Relaxed structures from a DFT study of interstitial Cr at the Frank partial of interstitial type in Si (Fd-3m)

They can include metastable forms and reference structures, such as a clean host or a free molecule. Learned potentials proposed many of the starting structures, and made any amorphous part.

The defect in the dipole's cell (CrSi624, charge -2, net moment 4 μB), relaxed in r2SCAN:
625
Lattice="20.0514 -20.3168 -0.0005 20.2121 20.3168 -0.0013 0 0 15.3992" pbc="T T T"
Si 25.349 -12.407 0.021
Si 18.631 -9.762 0.019
Si 14.115 -9.125 0.005
Si 20.881 -9.026 0.039
Si 14.137 -6.74 0.044
Si 25.576 6.797 0.041
Si 18.814 9.018 0.038
Si 25.6 9.186 0.006
Si 21.064 9.766 0.016
Si 14.342 12.392 0.021
Si 25.366 -10.067 0.059
Si 27.653 -9.543 0.103
Si 27.653 -7.166 0.12
Si 20.906 -6.678 0.079
Si 29.927 -6.61 0.139
Si 23.183 -6.006 0.098
Si 16.369 -5.883 0.068
Si 23.223 -3.637 0.137
Si 16.387 -3.507 0.119
Si 11.808 -2.797 0.121
Si 18.662 -2.737 0.128
Si 21.051 2.741 0.126
Si 27.935 3.128 0.109
Si 23.329 3.519 0.109
Si 16.462 3.604 0.14
Si 23.35 5.902 0.061
Si 16.508 5.979 0.099
Si 9.779 6.552 0.132
Si 18.788 6.666 0.078
Si 12.046 7.132 0.119
Si 12.045 9.51 0.102
Si 14.329 10.049 0.059
Si 29.941 -4.23 0.19
Si 25.502 -2.945 0.164
Si 18.716 -0.367 0.193
Si 20.989 0.369 0.191
Si 14.175 2.896 0.168
Si 9.757 4.158 0.177
Si 25.495 -0.547 0.274
Si 14.182 0.479 0.282
Si 11.922 -0.289 0.427
Si 27.764 0.095 0.419
Si 8.297 -1.336 1.473
Si 31.351 1.355 1.475
Si 6.009 -1.137 1.597
Si 33.641 1.153 1.613
Si 35.833 -1.944 1.745
Si 33.724 -1.111 1.669
Si 5.945 1.124 1.654
Si 3.832 1.95 1.74
Si 37.785 1.981 1.732
Si 22.078 18.347 1.732
Si 19.723 -19.148 1.751
Si 17.542 -15.992 1.838
Si 6.401 -4.765 1.841
Si 8.518 -3.629 1.842
Si 31.161 3.668 1.82
Si 33.282 4.799 1.838
Si 22.136 16.005 1.834
Si 19.929 19.157 1.75
Si 24.109 -16.068 1.87
Si 19.739 -15.207 1.855
Si 26.438 -13.262 1.945
Si 13.063 -13.186 1.871
Si 19.739 -12.875 1.898
Si 15.247 -12.217 1.891
Si 21.976 -12.154 1.92
Si 15.258 -9.857 1.927
Si 10.804 -9.544 1.894
Si 17.488 -9.014 1.948
Si 10.87 -7.175 1.889
Si 33.33 -4.741 1.9
Si 35.623 -4.247 1.87
Si 6.356 4.731 1.899
Si 28.834 7.24 1.889
Si 22.215 9.025 1.944
Si 28.897 9.608 1.895
Si 24.441 9.89 1.927
Si 17.715 12.152 1.918
Si 24.45 12.247 1.888
Si 19.951 12.88 1.896
Si 13.256 13.248 1.947
Si 26.635 13.226 1.867
Si 19.94 15.213 1.853
Si 28.742 -10.457 2.032
Si 22 -9.819 1.961
Si 24.278 -9.199 1.986
Si 31.009 -7.526 2.049
Si 24.302 -6.838 2.02
Si 17.512 -6.652 1.989
Si 26.585 -6.225 2.046
Si 12.979 -6.004 1.973
Si 19.774 -5.888 2.007
Si 12.978 -3.576 2.036
Si 19.81 -3.524 2.049
Si 24.48 2.723 2.037
Si 19.898 3.525 2.047
Si 19.933 5.89 2.005
Si 26.727 6.051 1.972
Si 13.116 6.201 2.047
Si 22.197 6.66 1.984
Si 15.398 6.822 2.021
Si 8.693 7.484 2.042
Si 15.42 9.185 1.986
Si 17.697 9.816 1.96
Si 10.961 10.418 2.035
Si 26.619 -3.821 2.08
Si 28.902 -3.191 2.139
Si 22.097 -2.804 2.064
Si 15.234 -2.724 2.051
Si 22.129 -0.425 2.121
Si 17.578 0.424 2.124
Si 17.609 2.799 2.067
Si 10.795 3.153 2.137
Si 26.721 3.62 2.058
Si 13.076 3.797 2.084
Si 15.314 -0.333 2.179
Si 24.396 0.324 2.167
Si 28.821 -0.769 2.431
Si 10.879 0.719 2.428
Si 8.824 -0.065 3.335
Si 30.847 0.079 3.346
Si 5.03 -1.927 3.545
Si 32.522 -1.586 3.587
Si 2.874 -1.162 3.647
Si 7.144 1.594 3.574
Si 34.626 1.947 3.557
Si 20.74 -18.347 3.681
Si 36.832 -1.141 3.669
Si 2.828 1.151 3.664
Si 36.782 1.174 3.65
Si 18.919 18.354 3.682
Si 20.818 -16.004 3.775
Si 23.037 -15.27 3.797
Si 16.445 -15.222 3.768
Si 23.069 -12.957 3.841
Si 16.412 -12.898 3.811
Si 18.628 -12.099 3.827
Si 11.948 -10.212 3.818
Si 7.594 -7.697 3.799
Si 9.718 -6.525 3.804
Si 5.193 -4.216 3.756
Si 9.743 -4.141 3.791
Si 32.243 -3.878 3.819
Si 7.442 3.876 3.82
Si 29.95 4.177 3.779
Si 34.486 4.241 3.753
Si 29.981 6.567 3.799
Si 32.102 7.742 3.796
Si 27.75 10.259 3.82
Si 21.066 12.107 3.825
Si 23.28 12.919 3.808
Si 16.622 12.955 3.841
Si 23.235 15.241 3.766
Si 16.645 15.27 3.797
Si 18.861 16.01 3.774
Si 25.351 -12.404 3.87
Si 25.369 -10.062 3.908
Si 18.636 -9.757 3.869
Si 14.102 -9.143 3.855
Si 20.887 -9.017 3.889
Si 14.132 -6.752 3.894
Si 20.916 -6.666 3.928
Si 23.197 -5.984 3.948
Si 16.364 -5.889 3.917
Si 23.347 5.899 3.913
Si 16.509 5.978 3.949
Si 18.789 6.665 3.927
Si 25.573 6.787 3.893
Si 18.814 9.017 3.888
Si 25.599 9.179 3.855
Si 21.064 9.764 3.867
Si 14.33 10.048 3.909
Si 14.343 12.392 3.872
Si 27.655 -9.537 3.952
Si 27.654 -7.157 3.968
Si 29.922 -6.583 3.983
Si 29.935 -4.19 4.028
Si 23.241 -3.609 3.987
Si 16.385 -3.511 3.968
Si 25.528 -2.905 4.013
Si 11.806 -2.798 3.971
Si 18.661 -2.739 3.978
Si 18.717 -0.368 4.041
Si 20.991 0.368 4.038
Si 21.051 2.741 3.975
Si 27.901 2.807 3.971
Si 14.176 2.895 4.018
Si 23.331 3.515 3.961
Si 16.464 3.603 3.99
Si 9.757 4.157 4.027
Si 9.779 6.551 3.982
Si 12.047 7.129 3.97
Si 12.047 9.507 3.954
Si 25.52 -0.483 4.125
Si 14.181 0.478 4.131
Si 11.921 -0.29 4.276
Si 27.782 0.28 4.268
Si 8.296 -1.335 5.322
Si 31.367 1.354 5.336
Si 6.008 -1.136 5.447
Si 33.721 -1.111 5.518
Si 5.941 1.124 5.505
Si 33.655 1.152 5.464
Si 19.726 -19.147 5.603
Si 35.831 -1.945 5.594
Si 3.828 1.95 5.591
Si 37.79 1.982 5.587
Si 22.079 18.349 5.583
Si 19.931 19.157 5.603
Si 24.109 -16.068 5.719
Si 17.543 -15.991 5.686
Si 19.741 -15.206 5.704
Si 13.057 -13.192 5.718
Si 19.742 -12.874 5.747
Si 15.242 -12.219 5.738
Si 10.801 -9.553 5.741
Si 10.869 -7.182 5.737
Si 6.399 -4.763 5.69
Si 33.329 -4.736 5.747
Si 35.624 -4.248 5.719
Si 8.516 -3.628 5.692
Si 31.168 3.657 5.685
Si 6.356 4.731 5.748
Si 33.284 4.796 5.688
Si 28.83 7.217 5.734
Si 28.898 9.591 5.739
Si 24.45 12.245 5.737
Si 19.951 12.879 5.746
Si 26.633 13.228 5.716
Si 19.941 15.212 5.703
Si 22.135 16.007 5.684
Si 26.438 -13.261 5.794
Si 21.979 -12.151 5.769
Si 15.256 -9.86 5.775
Si 22.002 -9.816 5.81
Si 24.28 -9.195 5.834
Si 17.488 -9.014 5.796
Si 17.512 -6.652 5.837
Si 12.977 -6.008 5.821
Si 26.727 6.03 5.818
Si 22.197 6.657 5.837
Si 22.215 9.023 5.795
Si 15.421 9.184 5.835
Si 17.697 9.814 5.81
Si 24.441 9.886 5.775
Si 17.716 12.151 5.769
Si 13.255 13.253 5.795
Si 28.742 -10.455 5.879
Si 31.006 -7.516 5.889
Si 24.305 -6.832 5.869
Si 26.586 -6.218 5.894
Si 19.775 -5.886 5.856
Si 26.622 -3.811 5.929
Si 12.977 -3.579 5.885
Si 19.811 -3.523 5.898
Si 22.098 -2.799 5.915
Si 15.232 -2.725 5.9
Si 24.476 2.729 5.899
Si 17.61 2.798 5.917
Si 19.901 3.524 5.899
Si 26.729 3.591 5.888
Si 13.077 3.795 5.933
Si 19.933 5.888 5.856
Si 13.117 6.197 5.897
Si 15.398 6.821 5.871
Si 8.693 7.485 5.891
Si 10.96 10.425 5.88
Si 28.901 -3.167 5.984
Si 22.126 -0.423 5.972
Si 15.312 -0.334 6.027
Si 24.391 0.334 6.023
Si 17.577 0.423 5.973
Si 10.795 3.152 5.986
Si 28.805 -0.725 6.281
Si 10.88 0.718 6.277
Si 8.824 -0.065 7.184
Si 30.844 0.083 7.202
Si 5.031 -1.926 7.395
Si 32.519 -1.584 7.437
Si 7.146 1.594 7.423
Si 34.626 1.946 7.414
Si 20.735 -18.347 7.537
Si 2.874 -1.161 7.499
Si 36.828 -1.142 7.519
Si 2.824 1.151 7.517
Si 36.781 1.174 7.503
Si 18.916 18.354 7.533
Si 20.817 -16.004 7.625
Si 23.037 -15.271 7.647
Si 16.448 -15.221 7.616
Si 7.595 -7.699 7.643
Si 5.192 -4.215 7.605
Si 9.744 -4.142 7.638
Si 29.947 4.177 7.635
Si 34.49 4.241 7.603
Si 32.101 7.742 7.644
Si 23.234 15.244 7.614
Si 16.646 15.27 7.646
Si 18.862 16.009 7.624
Si 23.069 -12.958 7.691
Si 16.413 -12.897 7.657
Si 25.351 -12.405 7.719
Si 18.629 -12.099 7.675
Si 11.947 -10.213 7.666
Si 18.636 -9.758 7.717
Si 14.101 -9.144 7.703
Si 20.887 -9.017 7.737
Si 14.131 -6.753 7.742
Si 9.719 -6.526 7.65
Si 32.246 -3.877 7.669
Si 7.442 3.876 7.67
Si 29.979 6.566 7.651
Si 25.576 6.777 7.74
Si 18.813 9.017 7.738
Si 25.601 9.172 7.7
Si 21.063 9.765 7.716
Si 27.75 10.256 7.661
Si 21.066 12.108 7.675
Si 14.343 12.393 7.719
Si 23.278 12.922 7.654
Si 16.622 12.955 7.691
Si 25.368 -10.063 7.756
Si 27.655 -9.538 7.8
Si 27.653 -7.158 7.814
Si 20.915 -6.667 7.777
Si 29.92 -6.582 7.824
Si 23.195 -5.986 7.797
Si 16.364 -5.89 7.766
Si 23.239 -3.611 7.837
Si 16.384 -3.511 7.817
Si 11.807 -2.798 7.82
Si 18.659 -2.74 7.826
Si 21.051 2.74 7.83
Si 27.894 2.81 7.83
Si 23.332 3.513 7.824
Si 16.463 3.603 7.839
Si 23.347 5.896 7.768
Si 16.508 5.978 7.799
Si 9.779 6.551 7.831
Si 18.789 6.665 7.778
Si 12.047 7.128 7.817
Si 12.047 9.506 7.798
Si 14.33 10.049 7.757
Si 29.936 -4.188 7.866
Si 25.525 -2.907 7.864
Si 18.713 -0.369 7.89
Si 20.985 0.368 7.888
Si 14.176 2.895 7.867
Si 9.757 4.157 7.876
Si 25.51 -0.487 7.978
Si 14.183 0.478 7.981
Si 11.922 -0.29 8.126
Si 27.764 0.283 8.135
Si 8.298 -1.335 9.171
Si 31.354 1.362 9.197
Si 6.01 -1.136 9.297
Si 33.642 1.153 9.318
Si 35.825 -1.944 9.444
Si 33.713 -1.111 9.371
Si 5.945 1.124 9.354
Si 3.833 1.95 9.44
Si 37.773 1.98 9.448
Si 22.078 18.348 9.433
Si 19.714 -19.148 9.46
Si 17.541 -15.992 9.536
Si 6.401 -4.764 9.537
Si 8.518 -3.628 9.54
Si 31.175 3.674 9.537
Si 33.291 4.803 9.535
Si 22.135 16.006 9.535
Si 19.928 19.157 9.453
Si 24.109 -16.068 9.569
Si 19.739 -15.207 9.554
Si 26.438 -13.262 9.643
Si 13.064 -13.185 9.563
Si 19.738 -12.876 9.597
Si 15.247 -12.216 9.584
Si 21.976 -12.155 9.618
Si 15.258 -9.857 9.623
Si 10.802 -9.545 9.588
Si 17.488 -9.015 9.645
Si 10.87 -7.176 9.584
Si 33.332 -4.74 9.595
Si 35.625 -4.248 9.568
Si 6.355 4.731 9.598
Si 28.83 7.235 9.581
Si 22.214 9.026 9.644
Si 28.897 9.604 9.583
Si 24.438 9.895 9.615
Si 17.715 12.152 9.619
Si 24.449 12.251 9.58
Si 19.951 12.88 9.596
Si 13.256 13.249 9.643
Si 26.635 13.227 9.561
Si 19.94 15.213 9.554
Si 28.741 -10.457 9.728
Si 21.999 -9.82 9.659
Si 24.277 -9.201 9.683
Si 31.008 -7.527 9.727
Si 24.299 -6.84 9.718
Si 17.511 -6.653 9.686
Si 26.583 -6.229 9.742
Si 12.979 -6.004 9.67
Si 19.772 -5.889 9.705
Si 12.978 -3.576 9.734
Si 19.807 -3.526 9.747
Si 15.234 -2.724 9.749
Si 19.897 3.525 9.749
Si 26.733 3.603 9.748
Si 19.932 5.889 9.706
Si 26.73 6.038 9.671
Si 13.116 6.2 9.746
Si 22.196 6.66 9.687
Si 15.398 6.822 9.72
Si 8.692 7.483 9.74
Si 15.42 9.185 9.684
Si 17.696 9.815 9.661
Si 10.96 10.418 9.723
Si 26.618 -3.825 9.775
Si 28.903 -3.192 9.821
Si 22.091 -2.806 9.764
Si 22.115 -0.429 9.82
Si 17.578 0.424 9.824
Si 24.483 2.72 9.762
Si 17.609 2.799 9.767
Si 10.795 3.153 9.836
Si 13.076 3.796 9.783
Si 15.314 -0.333 9.878
Si 24.375 0.32 9.875
Si 28.804 -0.765 10.125
Si 10.88 0.719 10.127
Si 8.825 -0.066 11.034
Si 30.824 0.068 11.049
Si 5.032 -1.929 11.244
Si 32.505 -1.591 11.285
Si 2.876 -1.163 11.348
Si 7.147 1.594 11.273
Si 34.587 1.946 11.283
Si 20.742 -18.348 11.382
Si 36.824 -1.14 11.368
Si 2.83 1.15 11.364
Si 36.752 1.174 11.364
Si 18.913 18.355 11.383
Si 20.816 -16.005 11.475
Si 23.035 -15.272 11.497
Si 16.447 -15.223 11.466
Si 23.067 -12.96 11.541
Si 16.409 -12.9 11.507
Si 18.625 -12.104 11.525
Si 11.961 -10.183 11.514
Si 7.596 -7.693 11.491
Si 9.72 -6.522 11.498
Si 5.195 -4.218 11.455
Si 9.745 -4.14 11.488
Si 32.247 -3.887 11.517
Si 7.442 3.877 11.52
Si 34.487 4.244 11.455
Si 29.976 4.288 11.469
Si 30.018 6.645 11.492
Si 32.129 7.783 11.49
Si 25.596 9.196 11.539
Si 27.751 10.265 11.507
Si 21.067 12.108 11.525
Si 23.281 12.917 11.506
Si 16.621 12.957 11.542
Si 23.237 15.24 11.465
Si 16.642 15.274 11.499
Si 18.859 16.011 11.474
Si 25.349 -12.408 11.569
Si 25.365 -10.068 11.606
Si 18.63 -9.764 11.567
Si 27.652 -9.544 11.65
Si 14.112 -9.128 11.551
Si 20.88 -9.028 11.587
Si 14.137 -6.742 11.591
Si 20.903 -6.681 11.627
Si 23.179 -6.011 11.647
Si 16.368 -5.884 11.616
Si 23.348 5.902 11.615
Si 16.508 5.979 11.649
Si 18.788 6.666 11.628
Si 25.567 6.811 11.573
Si 18.814 9.018 11.588
Si 12.045 9.51 11.649
Si 21.064 9.766 11.566
Si 14.329 10.048 11.607
Si 14.343 12.391 11.569
Si 27.65 -7.167 11.663
Si 29.923 -6.613 11.663
Si 29.943 -4.234 11.69
Si 23.213 -3.645 11.685
Si 16.387 -3.507 11.667
Si 25.491 -2.963 11.709
Si 11.808 -2.796 11.669
Si 18.661 -2.737 11.677
Si 18.716 -0.367 11.742
Si 20.988 0.369 11.742
Si 21.05 2.741 11.678
Si 14.175 2.896 11.717
Si 27.96 2.959 11.683
Si 23.328 3.518 11.672
Si 16.462 3.604 11.689
Si 9.757 4.158 11.726
Si 9.779 6.552 11.681
Si 12.046 7.131 11.668
Si 25.441 -0.567 11.825
Si 14.183 0.479 11.831
Si 11.923 -0.289 11.975
Si 27.697 0.039 12
Si 8.298 -1.336 13.022
Si 31.25 1.36 13.049
Si 6.01 -1.137 13.147
Si 33.696 -1.102 13.216
Si 5.945 1.123 13.203
Si 33.571 1.164 13.185
Si 19.724 -19.149 13.302
Si 35.813 -1.932 13.292
Si 3.833 1.95 13.289
Si 37.787 1.98 13.286
Si 22.08 18.346 13.282
Si 19.931 19.156 13.301
Si 24.109 -16.068 13.419
Si 17.54 -15.993 13.387
Si 19.738 -15.209 13.405
Si 13.068 -13.171 13.415
Si 19.735 -12.878 13.447
Si 15.251 -12.211 13.437
Si 10.808 -9.535 13.438
Si 10.871 -7.169 13.435
Si 6.402 -4.766 13.389
Si 33.328 -4.744 13.447
Si 35.618 -4.239 13.418
Si 8.519 -3.63 13.391
Si 31.164 3.705 13.376
Si 6.356 4.731 13.448
Si 33.293 4.816 13.387
Si 28.851 7.265 13.427
Si 28.9 9.625 13.434
Si 24.452 12.245 13.435
Si 19.951 12.88 13.446
Si 26.637 13.224 13.414
Si 19.94 15.213 13.403
Si 22.136 16.004 13.384
Si 26.437 -13.262 13.494
Si 21.973 -12.159 13.469
Si 15.26 -9.851 13.474
Si 21.994 -9.826 13.51
Si 24.272 -9.21 13.534
Si 17.49 -9.012 13.496
Si 17.512 -6.65 13.537
Si 12.981 -6.001 13.52
Si 26.729 6.115 13.499
Si 22.196 6.662 13.535
Si 22.216 9.027 13.494
Si 15.42 9.186 13.535
Si 17.696 9.815 13.51
Si 24.444 9.887 13.472
Si 17.715 12.152 13.468
Si 13.255 13.247 13.493
Si 28.741 -10.456 13.579
Si 31.007 -7.521 13.586
Si 24.291 -6.853 13.569
Si 26.573 -6.248 13.595
Si 19.773 -5.888 13.556
Si 26.599 -3.852 13.627
Si 12.979 -3.574 13.584
Si 19.809 -3.524 13.598
Si 22.095 -2.805 13.616
Si 15.234 -2.723 13.6
Si 24.496 2.736 13.596
Si 17.608 2.799 13.617
Si 19.896 3.525 13.598
Si 26.708 3.72 13.566
Si 13.076 3.797 13.633
Si 19.933 5.89 13.556
Si 13.116 6.201 13.597
Si 15.397 6.823 13.571
Si 8.692 7.484 13.59
Si 10.959 10.422 13.578
Si 28.907 -3.325 13.663
Si 22.126 -0.424 13.674
Si 15.314 -0.332 13.728
Si 24.392 0.327 13.731
Si 17.578 0.425 13.674
Si 10.795 3.153 13.686
Cr 28.512 1.531 13.768
Si 10.88 0.719 13.977
Si 28.811 -0.996 14.074
Si 8.825 -0.066 14.884
Si 30.803 0.027 14.922
Si 5.032 -1.929 15.094
Si 32.527 -1.602 15.143
Si 7.147 1.594 15.123
Si 34.61 1.95 15.106
Si 20.742 -18.348 15.231
Si 2.876 -1.163 15.197
Si 36.825 -1.14 15.215
Si 2.83 1.15 15.213
Si 36.769 1.175 15.196
Si 18.913 18.355 15.229
Si 20.816 -16.005 15.325
Si 23.036 -15.272 15.347
Si 16.446 -15.222 15.318
Si 7.596 -7.696 15.347
Si 5.194 -4.218 15.305
Si 9.745 -4.141 15.34
Si 34.486 4.245 15.304
Si 29.991 4.336 15.325
Si 32.14 7.798 15.346
Si 23.236 15.24 15.315
Si 16.642 15.274 15.345
Si 18.86 16.01 15.323
Si 23.067 -12.959 15.391
Si 16.409 -12.899 15.359
Si 18.625 -12.102 15.377
Si 11.964 -10.173 15.367
Si 9.72 -6.524 15.352
Si 32.244 -3.892 15.37
Si 7.442 3.876 15.37
Si 30.028 6.68 15.351
Si 27.753 10.261 15.367
Si 21.067 12.108 15.375
Si 23.281 12.917 15.356
Si 16.62 12.958 15.389
